Relaxed structures: I4/mmm Tb2O2Te(101) on Fm-3m BaO(100)

4 cells of Tb2O2Te(101) on 7 of BaO(100), with [13-1] along [01-3]; the film is strained by +4.9% and −0.6% in the plane and −0.6% along its normal. The learned potential PET-MAD placed the film on the substrate, for up to three pairs of terminations. DFT then relaxed up to 6 Å on each side of the interface, with the rest of the substrate held and the rest of the film rigid, and the same atoms of each slab alone.

The interface (49 Ba, 97 O, 48 Tb and 24 Te atoms), relaxed in r2SCAN+rVV10:
218
Lattice="3.9007 7.8013 0 -11.702 3.9007 0 0 0 53.76" pbc="T T F"
Ba -7.802 3.9 7.05
Ba -3.901 3.9 7.05
Ba -0.001 3.9 7.05
Ba -7.802 7.8 7.05
Ba -3.901 7.8 7.05
Ba -0.001 7.8 7.05
Ba 3.9 7.8 7.05
O -1.955 1.942 7.188
O -9.757 5.843 7.188
O -5.856 5.843 7.188
O -1.955 5.843 7.188
O 1.945 5.843 7.188
O -5.856 9.743 7.188
O -1.955 9.743 7.188
O -0.007 0.004 9.722
O -7.809 3.905 9.722
O -3.908 3.905 9.722
O -0.007 3.905 9.722
O -7.809 7.806 9.722
O -3.908 7.806 9.722
O -0.007 7.805 9.722
Ba -5.848 1.954 9.78
Ba -1.947 1.954 9.78
Ba -9.749 5.855 9.78
Ba -5.848 5.855 9.78
Ba -1.947 5.855 9.78
Ba 1.953 5.855 9.78
Ba -5.848 9.755 9.78
Ba 0 0 12.56
O -5.851 1.95 12.56
O -1.95 1.95 12.56
Ba -7.801 3.901 12.56
Ba -3.901 3.901 12.56
Ba 0 3.901 12.56
O -9.752 5.851 12.56
O -5.851 5.851 12.56
O -1.95 5.851 12.56
O 1.95 5.851 12.56
Ba -7.801 7.801 12.56
Ba -3.901 7.801 12.56
Ba 0 7.801 12.56
O -5.851 9.752 12.56
O 0 0 15.318
Ba -5.851 1.95 15.318
Ba -1.95 1.95 15.318
O -7.801 3.901 15.318
O -3.901 3.901 15.318
O 0 3.901 15.318
Ba -9.752 5.851 15.318
Ba -5.851 5.851 15.318
Ba -1.95 5.851 15.318
Ba 1.95 5.851 15.318
O -7.801 7.801 15.318
O -3.901 7.801 15.318
O 0 7.801 15.318
Ba -5.851 9.752 15.318
Ba 0 0 18.076
O -5.851 1.95 18.076
O -1.95 1.95 18.076
Ba -7.801 3.901 18.076
Ba -3.901 3.901 18.076
Ba 0 3.901 18.076
O -9.752 5.851 18.076
O -5.851 5.851 18.076
O -1.95 5.851 18.076
O 1.95 5.851 18.076
Ba -7.801 7.801 18.076
Ba -3.901 7.801 18.076
Ba 0 7.801 18.076
O -5.851 9.752 18.076
Ba -5.835 2 20.736
Ba -1.935 2.054 20.788
O -11.689 3.917 20.762
O 0.075 3.929 20.824
O -7.811 3.984 20.798
Ba 1.931 5.789 20.841
O -0.012 7.74 20.823
O -7.853 7.807 20.78
Ba -5.875 9.715 20.775
O -3.906 3.972 20.851
Ba -1.979 5.783 20.923
Ba -9.711 5.902 20.867
O -3.899 7.731 20.919
Ba -5.859 5.882 20.973
O -1.971 9.686 23.245
Ba -0.141 0.049 23.313
O -2.053 1.767 23.317
O -5.756 9.773 23.341
Ba -0.13 7.841 23.395
Ba -7.736 3.798 23.496
Ba -3.898 7.931 23.61
Ba -3.778 3.586 23.918
O -5.931 5.824 24.002
O -1.969 5.793 23.956
O 1.949 5.971 24.029
O -9.948 5.396 24.128
Ba 0.239 3.824 24.294
Ba -7.503 8.349 24.38
Tb -9.908 4.389 26.144
Tb 1.826 6.897 26.124
O -7.708 3.915 26.215
Tb -5.979 5.389 26.178
Tb -2.062 6.085 26.17
O -7.622 10.535 26.181
O -3.834 4.707 26.296
O 0.093 5.476 26.333
Te -0.693 8.833 26.961
Te -0.823 2.023 27.201
Te -4.634 8.02 27.159
Te -8.583 7.024 27.359
O -9.716 3.587 28.228
O 2.008 6.373 28.227
O -5.824 4.522 28.252
O -1.927 5.407 28.279
Tb -7.541 3.123 28.354
Tb -3.662 3.995 28.431
Tb -7.472 9.908 28.409
Tb 0.265 4.921 28.499
Tb -10.142 5.15 29.745
Tb -6.242 6.117 29.746
Tb -2.335 7.056 29.722
Tb 1.576 8.02 29.701
O -7.933 4.62 30.029
O -4.036 5.583 30.029
O -0.128 6.546 30.018
O -7.928 11.429 30.018
Te -5.066 2.147 30.86
Te -5.087 9.01 30.915
Te -1.166 3.134 30.959
Te -8.993 8.044 31.002
O -10.027 4.641 31.881
O -6.127 5.617 31.881
O -2.226 6.592 31.881
O 1.675 7.567 31.881
Tb -7.828 4.135 32.212
Tb -3.927 5.11 32.212
Tb -0.026 6.085 32.212
Tb -7.828 10.961 32.212
Tb -2.65 1.359 33.402
Tb -10.451 6.234 33.402
Tb -6.551 7.21 33.402
Tb -2.65 8.185 33.402
O -0.451 0.853 33.732
O -8.253 5.728 33.732
O -4.352 6.704 33.732
O -0.451 7.679 33.732
Te -5.414 3.317 34.662
Te -1.513 4.292 34.662
Te 2.387 5.267 34.662
Te -5.414 10.143 34.662
O -2.578 0.91 35.596
O -10.379 5.786 35.596
O -6.479 6.761 35.596
O -2.578 7.736 35.596
Tb -0.378 0.403 35.927
Tb -8.18 5.279 35.927
Tb -4.279 6.254 35.927
Tb -0.378 7.229 35.927
Tb -3.002 2.503 37.116
Tb 0.899 3.478 37.116
Tb -6.903 8.354 37.116
Tb -3.002 9.329 37.116
O -0.803 1.997 37.447
O -8.605 6.873 37.447
O -4.704 7.848 37.447
O -0.803 8.823 37.447
Te -9.667 3.486 38.377
Te -5.766 4.461 38.377
Te -1.865 5.436 38.377
Te 2.035 6.411 38.377
O -2.93 2.054 39.311
O 0.97 3.029 39.311
O -6.831 7.905 39.311
O -2.93 8.88 39.311
Tb -0.731 1.547 39.642
Tb -8.532 6.423 39.642
Tb -4.631 7.398 39.642
Tb -0.731 8.373 39.642
Tb -7.255 2.672 40.831
Tb -3.354 3.647 40.831
Tb 0.547 4.622 40.831
Tb -7.255 9.498 40.831
O -5.056 2.166 41.161
O -1.155 3.141 41.161
O -8.957 8.017 41.161
O -5.056 8.992 41.161
Te -10.019 4.63 42.092
Te -6.118 5.605 42.092
Te -2.217 6.58 42.092
Te 1.683 7.556 42.092
O -3.253 3.196 43.007
O 0.647 4.171 43.007
O -7.154 9.047 43.007
O -3.254 10.022 43.007
Tb -4.944 1.681 43.281
Tb -1.043 2.656 43.281
Tb -8.844 7.532 43.281
Tb -4.944 8.508 43.281
Tb -7.55 3.78 44.599
Tb -3.649 4.755 44.599
Tb 0.251 5.73 44.599
Tb -7.55 10.606 44.599
O -5.355 3.297 44.777
O -1.455 4.273 44.777
O 2.446 5.248 44.777
O -5.355 10.124 44.777
Te -10.395 5.697 45.82
Te -6.494 6.672 45.82
Te -2.594 7.647 45.82
Te 1.307 8.622 45.82
Tb -5.178 2.602 46.741
O -7.356 3.002 46.712
Tb -1.277 3.577 46.741
O -3.455 3.977 46.712
O 0.445 4.952 46.712
Tb -9.079 8.453 46.741
Tb -5.178 9.428 46.741
O -7.356 9.828 46.712

The strained slab of I4/mmm Tb2O2Te(101) alone (48 O, 48 Tb and 24 Te atoms), relaxed in r2SCAN+rVV10:
120
Lattice="3.9007 7.8013 0 -11.702 3.9007 0 0 0 33.6" pbc="T T F"
O -7.742 3.812 6.584
Tb -9.921 4.232 6.554
O -3.841 4.787 6.584
Tb -6.02 5.207 6.554
O 0.06 5.762 6.584
Tb -2.12 6.182 6.554
Tb 1.781 7.158 6.554
O -7.742 10.639 6.584
Te -0.809 2.088 7.477
Te -8.61 6.964 7.476
Te -4.71 7.939 7.477
Te -0.809 8.914 7.476
O -9.739 3.522 8.522
O -5.839 4.497 8.522
O -1.938 5.472 8.522
O 1.963 6.447 8.522
Tb -7.542 3.024 8.688
Tb -3.641 3.999 8.688
Tb 0.26 4.974 8.688
Tb -7.542 9.85 8.688
Tb -10.156 5.153 10.018
Tb -6.255 6.128 10.018
Tb -2.354 7.103 10.018
Tb 1.546 8.078 10.018
O -7.94 4.599 10.303
O -4.039 5.574 10.303
O -0.138 6.549 10.303
O 3.762 7.525 10.303
Te -5.011 2.186 11.221
Te -1.111 3.161 11.222
Te -8.912 8.037 11.221
Te -5.011 9.012 11.222
O -10.04 4.657 12.164
O -6.14 5.632 12.164
O -2.239 6.607 12.164
O 1.662 7.582 12.164
Tb -7.841 4.15 12.494
Tb -3.94 5.125 12.494
Tb -0.039 6.101 12.494
Tb -7.841 10.976 12.494
Tb -2.663 1.374 13.684
Tb -10.464 6.25 13.684
Tb -6.564 7.225 13.684
Tb -2.663 8.2 13.684
O -0.464 0.868 14.014
O -8.266 5.744 14.014
O -4.365 6.719 14.014
O -0.464 7.694 14.014
Te -5.427 3.332 14.944
Te -1.526 4.308 14.944
Te 2.374 5.283 14.944
Te -5.427 10.159 14.944
O -2.591 0.925 15.878
O -10.392 5.801 15.878
O -6.492 6.776 15.878
O -2.591 7.752 15.878
Tb -0.391 0.418 16.209
Tb -8.193 5.294 16.209
Tb -4.292 6.269 16.209
Tb -0.391 7.245 16.209
Tb -3.015 2.518 17.399
Tb 0.886 3.493 17.399
Tb -6.916 8.369 17.399
Tb -3.015 9.344 17.399
O -0.816 2.012 17.729
O -8.618 6.888 17.729
O -4.717 7.863 17.729
O -0.816 8.839 17.729
Te -9.68 3.502 18.659
Te -5.779 4.477 18.659
Te -1.878 5.452 18.659
Te 2.022 6.427 18.659
O -2.943 2.07 19.593
O 0.957 3.045 19.593
O -6.844 7.921 19.593
O -2.943 8.896 19.593
Tb -0.744 1.563 19.924
Tb -8.545 6.439 19.924
Tb -4.644 7.414 19.924
Tb -0.744 8.389 19.924
Tb -7.268 2.687 21.113
Tb -3.367 3.663 21.113
Tb 0.534 4.638 21.113
Tb -7.268 9.514 21.113
O -5.069 2.181 21.444
O -1.168 3.157 21.444
O -8.97 8.032 21.444
O -5.069 9.008 21.444
Te -10.032 4.646 22.374
Te -6.131 5.621 22.374
Te -2.23 6.596 22.374
Te 1.67 7.571 22.374
O -3.267 3.211 23.29
O 0.634 4.186 23.29
O -7.167 9.062 23.29
O -3.267 10.037 23.29
Tb -4.957 1.697 23.563
Tb -1.056 2.672 23.563
Tb -8.857 7.548 23.563
Tb -4.957 8.523 23.563
Tb -7.563 3.796 24.881
Tb -3.662 4.771 24.881
Tb 0.238 5.746 24.881
Tb -7.563 10.622 24.881
O -5.368 3.313 25.06
O -1.468 4.288 25.06
O 2.433 5.263 25.06
O -5.368 10.139 25.06
Te -10.408 5.712 26.103
Te -6.507 6.687 26.103
Te -2.607 7.663 26.103
Te 1.294 8.638 26.103
Tb -5.191 2.617 27.023
O -7.369 3.017 26.994
Tb -1.29 3.592 27.023
O -3.468 3.993 26.994
O 0.432 4.968 26.994
Tb -9.092 8.468 27.023
Tb -5.191 9.443 27.023
O -7.369 9.844 26.994
